Relaxed surfaces of Be2GeSe4 (I-4)

Miller indices refer to the conventional cell with roughly a = 5.3 Å, c = 10.1 Å. A slab's termination, or an adsorbate's site, needn't be the most stable one. Unless it was free, the lattice is the bulk crystal's, which may come from another functional.

A (112) slab (8 Be, 4 Ge and 16 Se atoms), relaxed in r2SCAN+rVV10 with the first 14 atoms held:
28
Lattice="6.4106 0 0 0 7.3707 0 0 0 23.7744" pbc="T T F"
Se 0.13 0.027 10.03
Se 3.13 1.917 10.01
Se 3.161 5.453 9.965
Se 0.045 3.658 10.152
Ge 4.292 0 10.793
Be 4.292 3.685 10.793
Be 1.087 5.528 10.793
Se 1.042 1.768 12.981
Se 4.422 3.713 13.046
Se 1.011 5.603 13.025
Se 4.337 7.343 13.168
Be 2.173 0 13.809
Be 5.379 1.843 13.809
Ge 2.173 3.685 13.809
Se 1.941 0.641 6.691
Se 2.017 3.064 6.664
Se 5.701 5.641 6.678
Se 5.219 1.782 6.911
Be 0.004 0.067 7.769
Ge 6.335 3.709 7.767
Be 3.348 1.773 7.906
Se 2.298 0.139 16.01
Se 5.323 2.002 16.033
Se 2.177 3.735 16.211
Be 6.396 3.83 16.267
Be 3.213 5.649 16.324
Se 5.323 5.62 16.503
Ge 0.188 0.287 17.341

A (103) slab (8 Be, 4 Ge and 16 Se atoms), relaxed in r2SCAN+rVV10 with the first 12 atoms held:
28
Lattice="5.2119 0 0 -2.6059 9.4144 0 0 0 24.9178" pbc="T T F"
Ge 0 2.923 10.252
Se 3.837 4.813 10.671
Be 0 6.548 10.978
Se -1.269 8.37 11.226
Be 2.606 0.759 11.704
Se 1.375 2.594 12.16
Se 1.269 6.086 12.758
Ge 2.606 8.009 13.155
Se 3.837 0.485 13.575
Be 0 2.22 13.881
Se 3.942 4.042 14.129
Be 0 5.845 14.607
Se 3.669 5.511 6.839
Se -1.034 9.31 7.109
Ge -0.367 7.224 7.723
Se 1.324 3.255 8.244
Be 2.417 1.383 8.417
Be 2.637 5.029 8.778
Se 1.378 6.937 9.242
Se 3.937 0.947 9.833
Se -1.188 7.718 15.022
Se 1.283 1.749 15.611
Ge 2.609 3.692 16.132
Se 1.21 5.611 16.485
Be 2.367 7.472 16.45
Be -0.403 1.484 17.091
Se 1.478 8.985 17.502
Se 3.844 3.211 17.994
